Relaxed structures from a DFT study of one impact of a neutral 35 eV Ar atom on bare Cu(111); incident along the normal, on a line that passes 0.71 Å from Cu at the top and 1.90 Å from Cu at the top

They can include metastable forms, forms that only their symmetry keeps from distorting, and reference structures, such as a clean host or a free molecule. Many lattices were held, and may come from another functional. Learned potentials proposed many of the starting structures, and made any amorphous part.

A slab after an impact (155 Cu atoms), relaxed in r2SCAN with the first 31 atoms held:
155
Lattice="13.0813 5.035 0 -10.9011 8.8113 0 0 0 22.2" pbc="T T F"
Cu 0.727 1.259 2
Cu -1.453 2.518 2
Cu 2.907 2.518 2
Cu -3.634 3.776 2
Cu 0.727 3.776 2
Cu 5.087 3.776 2
Cu 9.448 3.776 2
Cu -5.814 5.035 2
Cu -1.454 5.035 2
Cu 2.907 5.035 2
Cu 7.267 5.035 2
Cu 11.628 5.035 2
Cu -3.634 6.294 2
Cu 0.727 6.294 2
Cu 5.087 6.294 2
Cu 9.448 6.294 2
Cu -5.814 7.552 2
Cu -1.454 7.552 2
Cu 2.907 7.552 2
Cu 7.267 7.553 2
Cu -7.994 8.811 2
Cu -3.634 8.811 2
Cu 0.727 8.811 2
Cu 5.087 8.811 2
Cu -5.814 10.07 2
Cu -1.453 10.07 2
Cu 2.907 10.07 2
Cu -3.634 11.329 2
Cu 0.727 11.329 2
Cu 5.087 11.329 2
Cu 2.907 12.587 2
Cu -0.732 1.259 4.08
Cu -2.914 2.515 4.081
Cu 1.449 2.516 4.081
Cu 5.823 2.523 4.105
Cu -0.726 3.781 4.08
Cu 3.633 3.777 4.083
Cu 7.987 3.786 4.099
Cu -2.905 5.03 4.08
Cu 1.455 5.036 4.08
Cu 5.809 5.03 4.107
Cu 10.173 5.034 4.088
Cu -5.079 6.303 4.082
Cu -0.735 6.297 4.08
Cu 3.634 6.299 4.082
Cu 7.993 6.292 4.094
Cu 1.451 7.546 4.08
Cu 5.822 7.547 4.091
Cu -7.262 7.55 4.082
Cu -2.907 7.556 4.081
Cu -9.442 8.815 4.08
Cu -5.092 8.817 4.09
Cu -0.725 8.817 4.083
Cu 3.636 8.811 4.08
Cu 7.989 8.817 4.083
Cu -7.265 10.08 4.084
Cu -2.91 10.067 4.09
Cu 1.455 10.067 4.081
Cu 5.815 10.068 4.081
Cu -0.74 11.328 4.083
Cu 3.633 11.332 4.081
Cu 1.451 12.581 4.08
Cu 2.176 1.262 6.157
Cu -0.007 2.519 6.156
Cu 4.355 2.519 6.173
Cu -2.191 3.781 6.156
Cu 2.176 3.784 6.157
Cu 6.541 3.779 6.209
Cu -4.363 5.04 6.155
Cu -0.005 5.032 6.156
Cu 4.362 5.032 6.169
Cu 8.709 5.031 6.192
Cu 13.076 5.036 6.156
Cu -6.545 6.3 6.16
Cu -2.18 6.3 6.155
Cu 2.173 6.296 6.157
Cu 6.54 6.299 6.191
Cu 10.893 6.294 6.157
Cu 4.356 7.544 6.16
Cu 8.721 7.55 6.166
Cu -8.722 7.556 6.156
Cu -4.361 7.557 6.166
Cu -0.004 7.553 6.156
Cu -6.534 8.821 6.164
Cu -2.193 8.814 6.164
Cu 2.179 8.815 6.157
Cu 6.545 8.814 6.163
Cu -4.363 10.083 6.191
Cu -0.006 10.065 6.16
Cu 4.365 10.065 6.156
Cu -2.181 11.331 6.173
Cu 2.178 11.328 6.157
Cu -0.008 12.586 6.159
Cu 0.714 1.263 8.233
Cu -1.465 2.513 8.231
Cu 2.897 2.52 8.235
Cu -3.644 3.778 8.233
Cu 0.709 3.782 8.232
Cu -5.818 5.033 8.236
Cu -1.466 5.035 8.231
Cu 2.896 5.029 8.235
Cu 11.605 5.031 8.232
Cu -3.649 6.298 8.231
Cu 0.722 6.3 8.232
Cu 5.087 6.282 8.249
Cu 9.428 6.297 8.248
Cu -1.461 7.545 8.234
Cu 2.906 7.548 8.232
Cu -5.82 7.566 8.241
Cu -8.005 8.813 8.231
Cu 0.711 8.811 8.234
Cu 5.08 8.812 8.232
Cu -1.465 10.069 8.246
Cu 2.898 10.06 8.23
Cu 0.723 11.33 8.235
Cu 5.077 11.329 8.23
Cu 2.892 12.589 8.231
Cu 5.082 3.781 8.271
Cu 9.436 3.763 8.254
Cu 7.271 5.031 8.301
Cu 7.258 7.548 8.262
Cu -3.634 8.818 8.266
Cu -5.817 10.074 8.267
Cu -3.643 11.327 8.297
Cu -0.757 1.262 10.309
Cu -2.934 2.511 10.322
Cu 1.433 2.513 10.309
Cu -0.75 3.774 10.31
Cu 3.604 3.778 10.319
Cu -2.929 5.03 10.309
Cu 1.43 5.031 10.314
Cu 10.151 5.031 10.32
Cu -5.12 6.292 10.315
Cu -0.749 6.293 10.31
Cu 3.617 6.296 10.313
Cu -2.93 7.537 10.317
Cu 1.438 7.545 10.31
Cu -7.293 7.558 10.31
Cu 5.789 7.556 10.317
Cu -9.48 8.806 10.309
Cu -0.744 8.806 10.311
Cu 3.605 8.812 10.312
Cu 7.975 8.818 10.34
Cu -7.293 10.067 10.315
Cu 1.433 10.073 10.311
Cu 5.79 10.067 10.308
Cu -0.753 11.323 10.345
Cu 3.615 11.332 10.308
Cu 1.427 12.586 10.311
Cu 5.786 2.511 10.383
Cu 7.977 3.771 10.384
Cu 5.793 5.026 10.372
Cu 7.968 6.301 10.372
Cu -5.106 8.809 10.361
Cu -2.922 10.06 10.38
